Relaxed surfaces of Sn2SeS (Pmc21)

Miller indices refer to the conventional cell with roughly a = 4.0 Å, b = 4.7 Å, c = 11.5 Å. A slab's termination, or an adsorbate's site, needn't be the most stable one. Unless it was free, the lattice is the bulk crystal's, which may come from another functional.

A (001) slab (2 S, 2 Se and 4 Sn atoms), relaxed in r2SCAN+rVV10 with the first 4 atoms held:
8
Lattice="4.0343 0 0 0 4.5378 0 0 0 22.941" pbc="T T F"
S 2.017 3.344 9.725
Sn 0 0.486 10.132
Sn 2.017 1.61 12.809
Se 0 3.464 13.082
Sn 2.017 2.932 7.165
Se 0 1.058 7.454
S 2.017 1.174 15.385
Sn 0 4.015 15.749

A (010) slab (6 S, 6 Se and 12 Sn atoms), relaxed in r2SCAN+rVV10:
24
Lattice="4.0343 0 0 0 11.3389 0 0 0 28.8651" pbc="T T F"
Sn 0 5.169 7.487
Se 0 2.706 8.586
S 2.017 6.029 8.965
Sn 2.017 8.686 9.205
Sn 2.017 3.009 10.432
S 2.017 0.436 10.893
Se 0 8.431 11.01
Sn 0 5.639 11.684
Sn 0 0.04 12.561
Se 0 2.754 13.252
S 2.017 6.124 13.327
Sn 2.017 8.706 13.788
Sn 2.017 3.036 15.077
S 2.017 0.454 15.538
Se 0 8.423 15.613
Sn 0 5.71 16.304
Sn 0 11.308 17.181
Se 0 2.761 17.855
S 2.017 6.105 17.972
Sn 2.017 8.679 18.433
Sn 2.017 3.016 19.66
S 2.017 0.36 19.9
Se 0 8.376 20.279
Sn 0 10.839 21.378

A (011) slab (6 S, 6 Se and 12 Sn atoms), relaxed in r2SCAN+rVV10 with the first 10 atoms held:
24
Lattice="4.0343 0 0 0 12.2132 0 0 0 26.8705" pbc="T T F"
Sn 2.017 7.213 11.305
Sn 0 10.117 11.353
Sn 2.017 1.46 12.187
S 2.017 4.967 12.651
S 2.017 11.118 12.762
Se 0 7.957 13.897
Se 0 1.895 14.01
Sn 0 5.214 14.361
Sn 2.017 8.899 15.517
Sn 0 11.803 15.566
Sn 0 8.197 7.683
Sn 2.017 0.439 8.009
S 2.017 3.074 8.387
S 2.017 9.447 8.75
Se 0 6.226 9.687
Se 0 0.269 9.841
Sn 0 3.339 10.049
Sn 2.017 3.407 16.554
S 2.017 6.588 16.84
S 2.017 0.669 16.939
Se 0 9.816 18.192
Se 0 3.668 18.365
Sn 0 6.465 18.548
Sn 2.017 11.363 19.133
